Relaxed point defects in Ag2Ga3Mg2NaS8 (P2)

Each is one defect in a periodic cell, named by the atoms that it adds and removes. Nearby atoms may have rearranged, and its site needn't be the most stable one. Unless it was free, the lattice is the bulk crystal's, which may come from another functional.

Ag in place of one S atom (Ag9Ga12Mg8Na4S31, charge -2, atomic moments summing to 0.6 μB), relaxed in r2SCAN:
64
Lattice="0.0429 0 -11.469 0.0214 -10.8605 -5.7345 -11.4415 0 -5.7316" pbc="T T T"
Ag -9.831 -9.014 -20.836
S -9.469 -7.381 -19.046
S -7.005 -9.829 -18.49
Ga -8.397 -8.472 -17.349
Ga -2.813 -8.314 -17.287
Ga -5.741 -5.632 -17.252
Ga -11.009 -6.128 -16.756
S -7.225 -6.902 -16.042
S -9.733 -9.51 -15.825
S -4.029 -9.476 -15.763
S -4.483 -4.393 -15.826
S -10.091 -4.087 -15.64
S -7.115 -1.387 -15.525
Ga -2.702 -10.76 -14.371
Ag -5.793 -8.242 -14.396
Mg -2.906 -5.633 -14.41
Mg -8.567 -5.468 -14.415
Mg -5.626 -2.786 -14.31
Mg -11.396 -2.644 -14.249
Ga -8.51 -0.144 -14.209
Ag -0.536 -7.143 -13.572
S -1.178 -4.625 -13.083
S -4.013 -1.534 -13.05
S -7.396 -9.576 -12.981
S -6.891 -4.392 -12.972
S -10.03 -6.807 -12.931
S -9.937 -1.341 -12.901
S -1.602 -9.35 -12.845
S -4.278 -6.978 -12.741
Ga -9.021 -8.571 -11.676
Ag -0.032 -10.853 -11.486
Ga -5.705 -5.662 -11.502
Na -8.486 -2.901 -11.468
Na -2.441 -2.944 -11.377
Ag -10.908 -10.569 -11.321
Ga -2.979 -8.331 -11.327
Ag -5.43 -0.384 -11.343
S -7.158 -7.043 -10.431
S -10.169 -4.429 -10.087
S -4.476 -4.319 -10.085
S -4.168 -9.741 -10.012
S -1.82 -6.945 -9.99
S -1.2 -1.027 -9.852
S -7.178 -1.381 -9.816
Mg -8.388 -5.681 -8.846
Ag -5.869 -8.363 -8.701
Ag -0.063 -8.263 -8.73
Ga -8.597 -0.08 -8.67
Mg -5.647 -2.739 -8.627
Mg -3.036 -5.553 -8.505
S -4.136 -1.25 -7.485
S -10.058 -1.267 -7.427
S -6.949 -4.371 -7.28
S -1.592 -9.603 -7.16
S -1.331 -4.281 -7.209
S -4.373 -6.991 -7.009
Ga -0.01 -5.573 -5.864
Ag -5.809 -0.237 -5.856
Na -8.567 -2.739 -5.821
Na -2.899 -2.71 -5.687
S -1.457 -6.918 -4.622
S -1.399 -1.314 -4.09
Mg -0.033 -2.906 -2.878
Ga -2.83 -0.118 -2.842

Ag in place of one Mg atom (Ag9Ga12Mg7Na4S32, charge -1), relaxed in r2SCAN:
64
Lattice="0.0429 0 -11.469 0.0214 -10.8605 -5.7345 -11.4415 0 -5.7316" pbc="T T T"
Ag -11.369 -8.268 -20.077
S -7.297 -9.538 -18.636
S -9.971 -6.935 -18.413
Ga -8.553 -8.286 -17.224
Ga -2.804 -8.314 -17.208
Ga -11.39 -5.636 -17.192
Ga -5.643 -5.571 -17.181
Na -8.561 -2.81 -17.202
Ag -11.381 -0.119 -17.221
S -7.128 -6.917 -15.969
S -9.763 -9.545 -15.774
S -4.035 -9.545 -15.77
S -10.17 -4.4 -15.716
S -4.372 -4.399 -15.697
S -7.143 -1.318 -15.551
Ag -5.69 -8.273 -14.352
Ag -11.395 -8.275 -14.348
Mg -8.548 -5.659 -14.336
Mg -2.769 -5.668 -14.321
Mg -5.666 -2.774 -14.347
Ga -8.538 -0.038 -14.34
S -9.923 -1.333 -13.13
S -4.209 -1.309 -13.128
S -6.922 -4.399 -12.964
S -7.316 -9.538 -12.904
S -1.57 -9.544 -12.904
S -1.194 -4.392 -12.916
S -9.969 -6.921 -12.705
S -4.208 -6.944 -12.723
Ga -8.531 -8.282 -11.457
Ga -2.824 -8.331 -11.472
Ga -5.701 -5.638 -11.489
Na -8.514 -2.813 -11.454
Na -2.818 -2.794 -11.467
Ag -11.403 -0.15 -11.478
Ag -5.697 -0.126 -11.485
S -7.125 -6.927 -10.259
S -1.443 -6.942 -10.223
S -10.27 -4.298 -10.109
S -4.071 -9.55 -10.038
S -9.779 -9.541 -10.043
S -4.459 -4.392 -10.035
S -7.143 -1.301 -9.803
S -1.416 -1.299 -9.824
Ag -5.718 -8.263 -8.621
Mg -2.886 -5.669 -8.627
Ag -8.577 -5.493 -8.604
Mg -5.693 -2.782 -8.591
Mg 0.021 -2.775 -8.597
Ga -8.558 -0.04 -8.605
Ga -2.817 -0.037 -8.609
S -9.966 -1.312 -7.407
S -4.209 -1.309 -7.404
S -1.281 -4.4 -7.255
S -1.605 -9.535 -7.174
S -6.87 -4.301 -7.103
S -4.258 -6.937 -6.962
Ga -0.011 -5.569 -5.768
Ag -5.717 -0.148 -5.76
Na -2.839 -2.801 -5.731
S -1.437 -6.936 -4.515
S -1.459 -1.299 -4.079
Mg 0.005 -2.781 -2.882
Ga -2.856 -0.036 -2.872

Ag in place of one Ga atom (Ag9Ga11Mg8Na4S32, charge -2), relaxed in r2SCAN:
64
Lattice="0.0429 0 -11.469 0.0214 -10.8605 -5.7345 -11.4415 0 -5.7316" pbc="T T T"
S -7.291 -9.562 -18.64
S -9.944 -6.971 -18.431
Ga -8.535 -8.338 -17.198
Ga -5.634 -5.608 -17.187
Na -8.529 -2.79 -17.226
Ga -2.822 -8.287 -17.097
S -7.118 -6.94 -15.976
S -1.521 -6.935 -15.89
S -9.754 -9.592 -15.778
S -4.108 -9.615 -15.777
S -10.145 -4.386 -15.781
S -4.422 -4.38 -15.716
S -7.142 -1.325 -15.54
Ag -0.009 -8.249 -14.389
Mg -8.552 -5.673 -14.354
Ga -8.559 -0.031 -14.366
Ag -5.684 -8.296 -14.346
Ag -11.341 -8.244 -14.308
Mg -2.817 -5.676 -14.313
Mg -5.676 -2.776 -14.331
S -9.961 -1.331 -13.195
S -4.186 -1.345 -13.123
S -6.943 -4.38 -12.958
S -7.243 -9.612 -12.89
S -1.597 -9.583 -12.892
S -1.226 -4.383 -12.89
S -9.841 -6.939 -12.779
S -4.251 -6.946 -12.692
Ga -8.538 -8.29 -11.574
Ag -11.418 -10.764 -11.484
Ga -2.827 -8.339 -11.473
Ga -5.733 -5.611 -11.486
Ga 0.037 -5.624 -11.472
Na -8.626 -2.827 -11.475
Ag -11.415 -0.203 -11.484
Ag -5.719 -0.197 -11.506
Na -2.818 -2.795 -11.399
S -1.424 -6.967 -10.24
S -7.134 -6.947 -10.245
S -4.06 -9.567 -10.025
S -9.738 -9.464 -10.023
S -4.494 -4.399 -10.04
S -1.409 -1.189 -9.893
S -9.98 -4.252 -9.752
S -7.17 -1.351 -9.818
Mg -0.055 -2.768 -8.681
Ag -5.704 -8.267 -8.611
Mg -8.532 -5.651 -8.566
Mg -2.884 -5.657 -8.634
Mg -5.701 -2.795 -8.598
Ga -8.535 -0.062 -8.587
Ga -2.854 -0.06 -8.612
Mg -11.343 -2.77 -8.517
S -1.444 -4.239 -7.463
S -4.213 -1.363 -7.388
S -9.967 -1.208 -7.306
S -1.658 -9.45 -7.18
S -6.921 -4.393 -7.159
S -4.281 -6.952 -6.954
Ag 0.015 -5.31 -5.756
Na -2.765 -2.821 -5.707
Ag -5.665 -0.199 -5.72
S -1.413 -1.312 -4.008
Ga -2.829 -0.032 -2.832

Ag in place of one Ga atom (Ag9Ga11Mg8Na4S32, charge -1, atomic moments summing to 0.7 μB), relaxed in r2SCAN:
64
Lattice="0.0429 0 -11.469 0.0214 -10.8605 -5.7345 -11.4415 0 -5.7316" pbc="T T T"
S -7.29 -9.572 -18.633
S -9.948 -6.978 -18.432
Ga -8.527 -8.336 -17.201
Ga -5.637 -5.609 -17.185
Na -8.523 -2.783 -17.219
Ga -2.809 -8.272 -17.143
S -7.111 -6.949 -15.974
S -1.505 -6.914 -15.888
S -9.762 -9.581 -15.777
S -4.079 -9.581 -15.785
S -10.138 -4.389 -15.781
S -4.424 -4.373 -15.723
S -7.142 -1.31 -15.542
Ag -0.024 -8.269 -14.376
Mg -8.532 -5.663 -14.367
Ga -8.561 -0.033 -14.359
Ag -11.324 -8.259 -14.297
Ag -5.674 -8.3 -14.337
Mg -2.842 -5.659 -14.304
Mg -5.675 -2.761 -14.33
S -9.971 -1.324 -13.179
S -4.195 -1.318 -13.117
S -6.936 -4.379 -12.958
S -7.272 -9.588 -12.894
S -1.592 -9.569 -12.894
S -1.223 -4.396 -12.898
S -9.859 -6.904 -12.773
S -4.25 -6.95 -12.69
Ga -8.551 -8.276 -11.55
Ag -11.408 -10.823 -11.478
Ga -2.827 -8.332 -11.464
Ga -5.731 -5.61 -11.487
Ga 0.041 -5.626 -11.47
Na -8.609 -2.83 -11.488
Ag -5.703 -0.185 -11.461
Na -2.817 -2.79 -11.43
S -1.412 -6.971 -10.233
S -7.132 -6.949 -10.238
S -4.493 -4.384 -10.05
S -4.057 -9.57 -10.025
S -9.76 -9.474 -10.029
S -1.412 -1.217 -9.873
S -9.988 -4.3 -9.76
S -7.182 -1.348 -9.818
Mg -2.907 -5.669 -8.667
Mg -0.025 -2.782 -8.678
Ag -5.705 -8.285 -8.608
Mg -5.7 -2.789 -8.6
Ga -8.545 -0.051 -8.588
Ga -2.848 -0.048 -8.618
Mg -8.499 -5.679 -8.535
Mg -11.374 -2.779 -8.519
S -1.424 -4.292 -7.445
S -4.225 -1.331 -7.403
S -9.966 -1.235 -7.329
S -1.63 -9.476 -7.172
S -6.917 -4.384 -7.156
S -4.276 -6.946 -6.968
Ag 0 -5.305 -5.723
Na -2.801 -2.808 -5.733
Ag -5.681 -0.178 -5.728
Ag 0.015 -0.181 -5.747
S -1.421 -1.323 -4.028
Ga -2.829 -0.038 -2.843

Mg in place of one S atom (Ag8Ga12Mg9Na4S31, charge +2), relaxed in r2SCAN:
64
Lattice="0.0429 0 -11.469 0.0214 -10.8605 -5.7345 -11.4415 0 -5.7316" pbc="T T T"
Mg -10.471 -10.356 -21.053
S -7.109 -9.277 -18.608
S -9.883 -6.907 -18.427
Ga -2.879 -8.285 -17.227
Ga -11.385 -5.58 -17.186
Ga -5.687 -5.579 -17.213
Ga -8.512 -8.272 -17.11
Na -8.412 -2.794 -17.073
S -7.109 -6.9 -15.911
S -9.762 -9.578 -15.786
S -4.106 -9.566 -15.826
S -4.393 -4.41 -15.761
S -10.105 -4.393 -15.717
S -6.912 -1.241 -15.519
Ga -2.818 -10.81 -14.398
Ag -11.312 -8.192 -14.374
Mg -11.349 -2.788 -14.368
Ag -5.74 -8.352 -14.27
Mg -2.829 -5.637 -14.319
Mg -5.567 -2.872 -14.301
Mg -8.542 -5.704 -14.249
Ag -0.176 -7.896 -14.149
Ga -7.738 -0.363 -13.716
S -9.886 -0.955 -13.359
S -4.127 -1.348 -13.1
S -1.58 -9.523 -12.909
S -1.222 -4.377 -12.888
S -6.982 -4.339 -12.902
S -7.452 -9.538 -12.833
S -9.972 -6.968 -12.655
S -4.26 -6.933 -12.725
Ag -5.763 -0.238 -11.597
Ga -2.843 -8.258 -11.468
Ga -5.777 -5.651 -11.46
Ga -11.41 -5.601 -11.529
Na -8.746 -2.772 -11.488
Na -2.73 -2.716 -11.321
Ga -8.909 -8.604 -11.205
S -7.255 -6.99 -10.261
S -1.408 -6.912 -10.237
S -4.092 -9.584 -10.134
S -4.458 -4.413 -10.058
S -10.22 -4.417 -9.998
S -7.212 -1.335 -9.888
S -1.129 -1 -9.845
Ag -5.548 -8.084 -8.785
Mg -5.714 -2.802 -8.691
Mg -8.518 -5.624 -8.64
Mg -2.83 -5.605 -8.618
Ga -8.526 -0.042 -8.593
S -4.128 -1.384 -7.55
S -9.858 -1.421 -7.37
S -1.715 -9.388 -7.318
S -6.956 -4.348 -7.198
S -1.204 -4.309 -7.226
S -4.256 -6.864 -6.989
Ag -5.626 -0.048 -6.033
Na -2.848 -2.771 -5.718
Ag -0.009 -0.089 -5.698
S -1.467 -6.917 -4.552
S -1.422 -1.313 -4.061
Mg 0.011 -2.82 -2.852
Ga -2.891 -0.032 -2.94
Ag -0.223 -0.198 -0.633

Mg in place of one S atom (Ag8Ga12Mg9Na4S31, charge +4), loosely relaxed in r2SCAN:
64
Lattice="0.0429 0 -11.469 0.0214 -10.8605 -5.7345 -11.4415 0 -5.7316" pbc="T T T"
S -7.631 -9.216 -18.796
Mg -10.149 -9.808 -18.275
Ag -5.901 -10.544 -17.18
Na -8.498 -2.858 -17.241
Ga -7.686 -8.834 -16.523
S -7.19 -6.706 -16.007
S -9.706 -9.575 -15.807
S -10.18 -4.332 -15.751
S -3.965 -9.431 -15.747
S -4.389 -4.334 -15.74
Ag -0.096 -8.585 -14.799
Ga -8.343 -0.188 -14.554
Ag -5.802 -8.271 -14.488
Mg -2.853 -5.66 -14.376
Ag -11.323 -8.342 -14.334
Mg -8.573 -5.575 -14.262
Mg -5.629 -2.74 -14.311
S -9.848 -1.21 -13.215
S -7.329 -9.523 -12.981
S -4.505 -1.075 -12.954
S -1.423 -9.428 -12.888
S -1.206 -4.46 -12.936
S -6.93 -4.319 -12.931
S -4.236 -6.963 -12.79
S -9.972 -6.903 -12.721
Ga -8.485 -8.215 -11.554
Ga -5.604 -5.54 -11.558
Na -2.824 -2.613 -11.625
Ga -2.855 -8.215 -11.453
Ga -11.396 -5.543 -11.491
Na -8.565 -2.727 -11.479
Ag -11.395 -10.749 -11.444
Ga -0.401 -5.274 -11.094
S -7.006 -6.933 -10.339
S -4.039 -9.558 -10.078
S -9.616 -9.505 -10.058
S -1.476 -6.939 -10.079
S -4.355 -4.319 -10.112
S -10.144 -4.376 -9.982
S -7.143 -1.216 -9.852
S -1.354 -1.238 -9.894
Mg -8.209 -5.389 -8.947
Mg -5.578 -2.685 -8.696
Ga -2.783 -0.049 -8.696
Ag -5.623 -8.257 -8.64
Mg 0.016 -2.691 -8.591
Mg -2.912 -5.547 -8.525
Mg -11.348 -2.824 -8.492
Ga -8.589 -0.172 -8.499
Ga -2.993 -10.846 -8.428
S -4.126 -1.256 -7.432
S -6.868 -4.3 -7.27
S -10.005 -1.298 -7.269
S -1.621 -9.475 -7.186
S -1.198 -4.32 -7.2
S -4.296 -6.905 -6.98
Ag -5.632 -0.011 -5.902
Ga -2.826 -8.213 -5.774
Ga -5.644 -5.5 -5.763
Na -2.84 -2.773 -5.736
Ag -0.931 -0.017 -5.299
S -1.429 -6.85 -4.531
S -7.003 -1.35 -4.277
S -1.706 -1.545 -3.695

Mg in place of one S atom (Ag8Ga12Mg9Na4S31, charge -2), loosely relaxed in r2SCAN:
64
Lattice="0.0429 0 -11.469 0.0214 -10.8605 -5.7345 -11.4415 0 -5.7316" pbc="T T T"
Ag -11.299 -10.832 -22.752
S -9.754 -9.339 -21.274
Ag -10.029 -7.392 -19.417
S -7.185 -9.913 -18.545
Ga -9.054 -8.828 -17.611
Mg -8.791 -5.95 -17.589
Ag -11.287 -10.771 -17.32
Ga -2.78 -8.306 -17.144
Ga -5.611 -5.619 -17.104
Na -8.616 -2.802 -17.148
S -7.128 -6.896 -15.978
S -10.088 -4.657 -15.881
S -4.334 -4.321 -15.788
S -4.036 -9.56 -15.716
S -7.137 -1.38 -15.628
S -9.741 -9.622 -15.541
Mg -11.353 -2.933 -14.51
Mg -2.809 -5.644 -14.394
Mg -5.631 -2.763 -14.379
Ga -8.489 -0.093 -14.384
Ag -5.763 -8.332 -14.317
Mg -8.512 -5.676 -14.294
S -10.012 -1.339 -13.274
S -1.444 -4.203 -13.067
S -4.191 -1.343 -13.123
S -6.905 -4.341 -12.959
S -1.596 -9.401 -12.947
S -7.342 -9.573 -12.779
S -4.236 -6.942 -12.752
S -9.973 -6.937 -12.684
Ga -0.266 -6.118 -12.16
Na -8.442 -2.568 -11.614
Ga -5.642 -5.598 -11.54
Ga -2.887 -8.368 -11.409
Ga -8.577 -8.276 -11.387
Na -2.874 -2.779 -11.372
Ag -5.598 -0.34 -11.272
S -7.09 -6.857 -10.281
S -10.295 -4.055 -10.333
S -1.654 -6.949 -10.152
S -4.185 -9.545 -9.97
S -4.519 -4.377 -9.969
S -1.413 -1.312 -9.785
S -7.215 -1.398 -9.63
Mg -8.725 -5.442 -9.023
Ag -0.081 -8.266 -8.68
Mg -2.979 -5.717 -8.58
Ag -5.927 -8.336 -8.519
Mg -5.69 -2.798 -8.486
Ga -2.768 -0.016 -8.53
Ga -8.629 -0.121 -8.412
S -4.164 -1.352 -7.36
S -1.27 -4.444 -7.34
S -10.087 -1.362 -7.247
S -1.618 -9.558 -7.111
S -6.967 -4.408 -7.093
S -4.311 -6.996 -6.915
Ga -0.049 -5.585 -5.792
Na -2.658 -2.767 -5.741
Ag -5.648 -0.176 -5.748
S -1.375 -6.953 -4.473
S -1.417 -1.107 -4.144
Mg -0.111 -2.701 -2.907
Ga -2.881 -0.007 -2.855

Mg in place of one S atom (Ag8Ga12Mg9Na4S31, charge -4), loosely relaxed in r2SCAN:
64
Lattice="0.0429 0 -11.469 0.0214 -10.8605 -5.7345 -11.4415 0 -5.7316" pbc="T T T"
Ag -10.028 -9.056 -20.905
S -9.751 -7.417 -18.972
S -7.035 -9.747 -18.385
Ga -8.483 -8.369 -17.37
Na -8.5 -3.095 -17.381
Ga -2.804 -8.269 -17.159
Ga -5.696 -5.655 -17.206
Ga -11.112 -5.885 -16.997
Ag -0.041 -10.556 -16.899
S -7.28 -6.823 -15.991
S -9.786 -9.462 -15.801
S -4.396 -4.431 -15.791
S -4.076 -9.451 -15.668
S -7.269 -1.457 -15.653
S -10.113 -3.902 -15.55
Mg -5.669 -2.781 -14.478
Ga -8.591 -10.855 -14.428
Mg -2.674 -5.646 -14.354
Mg -8.609 -5.323 -14.402
Ag -5.85 -8.167 -14.303
Ga -2.818 -10.759 -14.203
Ga -8.771 -0.017 -14.037
S -4.214 -1.434 -13.14
S -10.104 -6.652 -12.986
S -1.141 -4.462 -12.961
S -6.823 -4.319 -12.997
S -7.562 -9.489 -12.868
S -1.626 -9.306 -12.89
S -4.207 -6.871 -12.782
S -9.962 -1.433 -12.64
Ag -0.155 -10.779 -11.509
Ga -5.508 -5.452 -11.488
Na -2.538 -2.747 -11.537
Ga -2.973 -8.301 -11.373
Ga -9.009 -8.01 -11.375
Na -8.4 -3 -11.353
Ag -5.466 -0.301 -11.274
Mg -8.905 -10.832 -11.108
S -6.918 -6.806 -10.416
S -4.305 -4.127 -10.057
S -4.237 -9.654 -10.034
S -1.802 -6.945 -10.029
S -10.174 -4.452 -10.018
S -7.169 -1.359 -9.745
S -1.513 -1.239 -9.651
Mg -8.491 -5.889 -8.811
Ag -0.1 -8.248 -8.678
Ag -5.947 -8.324 -8.64
Mg -5.655 -2.75 -8.564
Mg -2.998 -5.553 -8.524
Mg 0.007 -2.6 -8.365
S -6.893 -4.518 -7.354
S -9.935 -1.313 -7.37
S -4.268 -1.244 -7.324
S -1.704 -9.565 -7.152
S -1.402 -4.27 -7.136
S -4.326 -6.989 -6.974
Ga -0.069 -5.548 -5.803
Ag -5.884 -0.118 -5.785
Na -2.881 -2.663 -5.611
S -1.368 -6.974 -4.514
S -1.398 -1.256 -3.985
Ga -2.936 -0.045 -2.856
Mg 0.007 -2.87 -2.829

Mg in place of one S atom (Ag8Ga12Mg9Na4S31, charge +1, atomic moments summing to 0.7 μB), loosely relaxed in r2SCAN:
64
Lattice="0.0429 0 -11.469 0.0214 -10.8605 -5.7345 -11.4415 0 -5.7316" pbc="T T T"
Mg -9.337 -10.737 -21.216
S -7.379 -9.303 -18.808
S -9.946 -6.894 -18.438
Ga -8.535 -8.293 -17.174
Ga -2.833 -8.294 -17.24
Ga -5.683 -5.598 -17.244
Na -8.429 -2.897 -17.176
S -7.144 -6.889 -15.97
S -9.783 -9.552 -15.785
S -4.072 -9.562 -15.832
S -4.436 -4.361 -15.795
S -10.159 -4.382 -15.725
S -7.17 -1.136 -15.565
Ga -2.819 -10.851 -14.375
Ag -5.679 -8.268 -14.375
Ag -11.354 -8.178 -14.381
Mg -5.7 -2.791 -14.407
Ga -8.513 -10.832 -14.301
Mg -8.58 -5.703 -14.293
Mg -2.84 -5.585 -14.335
Ag -0.11 -8.016 -14.223
S -9.938 -1.073 -13.358
S -4.192 -1.302 -13.225
Ga -7.598 -0.729 -13.248
S -6.99 -4.359 -12.967
S -1.599 -9.537 -12.911
S -7.385 -9.429 -12.92
S -1.237 -4.328 -12.894
S -10.009 -6.922 -12.665
S -4.254 -6.904 -12.739
Ga -2.849 -8.269 -11.498
Ga -5.768 -5.612 -11.49
Ga 0.015 -5.571 -11.466
Na -8.756 -2.83 -11.473
Ag -5.683 -0.198 -11.497
Ag -11.392 -0.122 -11.525
Na -2.826 -2.675 -11.418
Ga -8.858 -8.535 -11.278
S -7.225 -6.944 -10.294
S -1.449 -6.899 -10.238
S -4.069 -9.557 -10.106
S -4.466 -4.366 -10.077
S -10.253 -4.395 -9.951
S -7.257 -1.319 -9.837
S -1.292 -1.163 -9.819
Ag -5.637 -8.162 -8.751
Mg -8.557 -5.671 -8.656
Mg -5.726 -2.78 -8.68
Mg -2.868 -5.59 -8.626
Mg 0.031 -2.793 -8.592
Mg -11.402 -2.735 -8.509
S -4.213 -1.334 -7.495
S -6.95 -4.401 -7.26
S -9.89 -1.264 -7.257
S -1.625 -9.462 -7.244
S -1.263 -4.329 -7.185
S -4.258 -6.91 -7.001
Ag -5.719 -0.033 -5.938
Ga -0.004 -5.588 -5.755
Na -2.845 -2.697 -5.703
S -1.476 -6.914 -4.518
S -1.357 -1.269 -4.065
Ga -2.827 -0.003 -2.943
Ag -0.079 -0.049 -0.154

Mg in place of one S atom (Ag8Ga12Mg9Na4S31, charge +3, atomic moments summing to 0.7 μB), loosely relaxed in r2SCAN:
64
Lattice="0.0429 0 -11.469 0.0214 -10.8605 -5.7345 -11.4415 0 -5.7316" pbc="T T T"
Ga -8.526 -10.767 -20.416
S -8.303 -8.611 -19.082
Mg -10.354 -9.798 -18.083
Ga -2.788 -8.231 -17.236
Ga -5.621 -5.487 -17.205
Ag -5.675 -10.722 -16.886
Ga -7.418 -8.874 -16.938
S -7.088 -6.764 -15.996
S -10.129 -4.278 -15.812
S -4.397 -4.213 -15.797
S -9.523 -9.344 -15.741
S -3.875 -9.405 -15.648
Ag -0.215 -8.589 -14.735
Ag -5.73 -8.185 -14.393
Mg -8.529 -5.604 -14.37
Mg -2.886 -5.584 -14.417
Mg -5.725 -2.66 -14.35
Ag -11.396 -8.251 -14.26
Mg -11.307 -2.649 -14.289
S -9.766 -1.098 -13.178
S -7.251 -9.564 -12.979
S -6.917 -4.335 -12.985
S -4.538 -1.019 -13.03
S -1.294 -4.37 -12.9
S -1.405 -9.56 -12.791
S -9.938 -6.85 -12.776
S -4.161 -6.915 -12.774
Ga -8.511 -8.263 -11.654
Ga -5.623 -5.56 -11.57
Na -2.947 -2.562 -11.58
Ga -2.799 -8.245 -11.481
Ga -11.353 -5.556 -11.456
Na -8.656 -2.91 -11.473
Ga -0.398 -5.206 -11.105
S -9.88 -9.523 -10.356
S -7.008 -7.014 -10.425
S -4.044 -9.513 -10.088
S -1.452 -6.899 -10.103
S -4.387 -4.352 -10.095
Ag 0.017 -10.805 -9.9
S -7.236 -1.341 -9.911
S -1.349 -1.316 -9.856
S -10.089 -4.59 -9.836
Mg -8.326 -5.99 -8.657
Mg -5.714 -2.802 -8.71
Ag -5.7 -8.277 -8.595
Mg -11.374 -2.91 -8.55
Ga -8.516 -0.091 -8.573
Ga -2.722 -0.067 -8.633
Ga -2.999 -10.858 -8.518
Mg -2.894 -5.541 -8.509
S -4.215 -1.303 -7.545
S -9.967 -1.34 -7.435
S -6.958 -4.455 -7.3
S -1.655 -9.511 -7.203
S -1.117 -4.309 -7.2
S -4.302 -6.922 -6.976
Na -2.815 -2.703 -5.865
Ag -5.553 -0.077 -5.88
Na -8.45 -2.764 -5.84
S -1.46 -6.82 -4.557
S -7.099 -1.153 -4.226
S -1.7 -1.528 -3.827
Ag -0.091 -0.169 -0.175

Mg in place of one S atom (Ag8Ga12Mg9Na4S31, charge -1, atomic moments summing to 0.4 μB), loosely relaxed in r2SCAN:
64
Lattice="0.0429 0 -11.469 0.0214 -10.8605 -5.7345 -11.4415 0 -5.7316" pbc="T T T"
Ag -11.302 -10.794 -22.768
S -9.767 -9.321 -21.245
Ag -10.212 -7.496 -19.253
S -7.124 -9.942 -18.558
Ga -8.823 -8.76 -17.559
Mg -8.86 -5.979 -17.461
Ag -11.283 -10.752 -17.338
Ga -2.782 -8.316 -17.158
Na -8.628 -2.762 -17.173
Ga -5.644 -5.667 -17.144
S -7.131 -6.929 -15.948
S -10.091 -4.604 -15.851
S -4.411 -4.317 -15.837
S -4.031 -9.57 -15.728
S -9.726 -9.613 -15.615
S -7.139 -1.35 -15.649
Mg -11.36 -2.889 -14.474
Mg -2.872 -5.627 -14.436
Mg -5.658 -2.744 -14.381
Ga -8.493 -0.095 -14.381
Ag -5.735 -8.365 -14.285
Mg -8.51 -5.663 -14.25
S -9.986 -1.341 -13.241
S -4.174 -1.33 -13.164
S -1.527 -4.165 -13.06
S -1.538 -9.37 -12.99
S -6.906 -4.333 -12.93
S -7.361 -9.599 -12.799
S -4.249 -6.922 -12.752
S -9.986 -6.952 -12.686
Ga -0.255 -5.887 -12.134
Ga -2.846 -8.337 -11.468
Ga -5.655 -5.596 -11.511
Na -8.511 -2.646 -11.544
Ga -8.601 -8.318 -11.413
Na -2.945 -2.738 -11.329
Ag -5.556 -0.384 -11.259
S -7.095 -6.929 -10.289
S -1.56 -6.887 -10.269
S -10.284 -4.19 -10.19
S -4.113 -9.511 -10.005
S -4.529 -4.406 -9.926
S -1.395 -1.297 -9.804
S -7.212 -1.412 -9.649
Mg -8.653 -5.558 -8.971
Ag -0.065 -8.242 -8.731
Mg -2.913 -5.726 -8.603
Ag -5.885 -8.369 -8.54
Mg -5.716 -2.81 -8.467
Ga -8.633 -0.125 -8.46
Ga -2.746 -0.009 -8.547
S -4.166 -1.336 -7.38
S -1.247 -4.439 -7.315
S -10.108 -1.324 -7.274
S -1.595 -9.521 -7.151
S -7.091 -4.502 -7.137
S -4.3 -7 -6.947
Ga -0.055 -5.61 -5.772
Na -2.696 -2.772 -5.751
Ag -5.621 -0.142 -5.747
S -1.404 -6.956 -4.466
S -1.406 -1.122 -4.181
Mg -0.125 -2.687 -2.903
Ga -2.845 -0.002 -2.884

Mg in place of one Ag atom (Ag7Ga12Mg9Na4S32, charge +1), loosely relaxed in r2SCAN:
64
Lattice="0.0429 0 -11.469 0.0214 -10.8605 -5.7345 -11.4415 0 -5.7316" pbc="T T T"
S -7.306 -9.551 -18.647
S -9.948 -6.934 -18.44
Ga -8.544 -8.323 -17.206
Ga -2.818 -8.28 -17.184
Ga -5.678 -5.608 -17.202
Na -8.513 -2.799 -17.224
S -7.139 -6.937 -15.971
S -9.785 -9.541 -15.758
S -4.048 -9.545 -15.782
S -10.153 -4.381 -15.758
S -4.435 -4.395 -15.743
S -7.13 -1.3 -15.57
Ag -5.681 -8.264 -14.346
Ag 0.043 -8.26 -14.344
Mg -8.543 -5.639 -14.35
Mg -2.827 -5.638 -14.325
Mg -5.68 -2.77 -14.336
Ga -8.53 -0.072 -14.332
S -9.956 -1.316 -13.145
S -4.216 -1.312 -13.104
S -7.302 -9.542 -12.885
S -1.57 -9.542 -12.909
S -6.935 -4.394 -12.936
S -1.211 -4.382 -12.922
S -9.97 -6.909 -12.709
S -4.228 -6.939 -12.702
Mg -11.415 -10.838 -11.465
Ga -8.543 -8.278 -11.493
Ga -2.82 -8.323 -11.467
Ga -5.69 -5.607 -11.476
Ga 0.037 -5.605 -11.472
Na -8.55 -2.785 -11.481
Ag -5.739 -0.16 -11.455
Ag -11.415 -0.138 -11.475
Na -2.836 -2.803 -11.44
S -7.155 -6.932 -10.23
S -1.421 -6.93 -10.232
S -9.817 -9.548 -10.073
S -4.046 -9.554 -10.019
S -10.173 -4.373 -9.995
S -4.455 -4.397 -10.003
S -1.338 -1.222 -9.906
S -7.217 -1.316 -9.76
Ag -5.704 -8.289 -8.612
Ag 0.026 -8.26 -8.609
Mg -8.569 -5.657 -8.598
Mg -2.842 -5.652 -8.605
Mg -5.702 -2.774 -8.604
Mg 0.033 -2.782 -8.623
Ga -8.583 -0.007 -8.57
Ga -2.812 -0.01 -8.63
S -4.176 -1.328 -7.444
S -10.056 -1.226 -7.3
S -6.954 -4.399 -7.208
S -1.231 -4.374 -7.212
S -1.578 -9.549 -7.124
S -4.255 -6.935 -6.976
Ag -5.655 -0.159 -5.769
Ga 0.018 -5.572 -5.737
Na -2.845 -2.789 -5.712
S -1.442 -6.906 -4.496
S -1.434 -1.307 -4.065
Mg 0.006 -2.781 -2.85
Ga -2.861 -0.074 -2.869
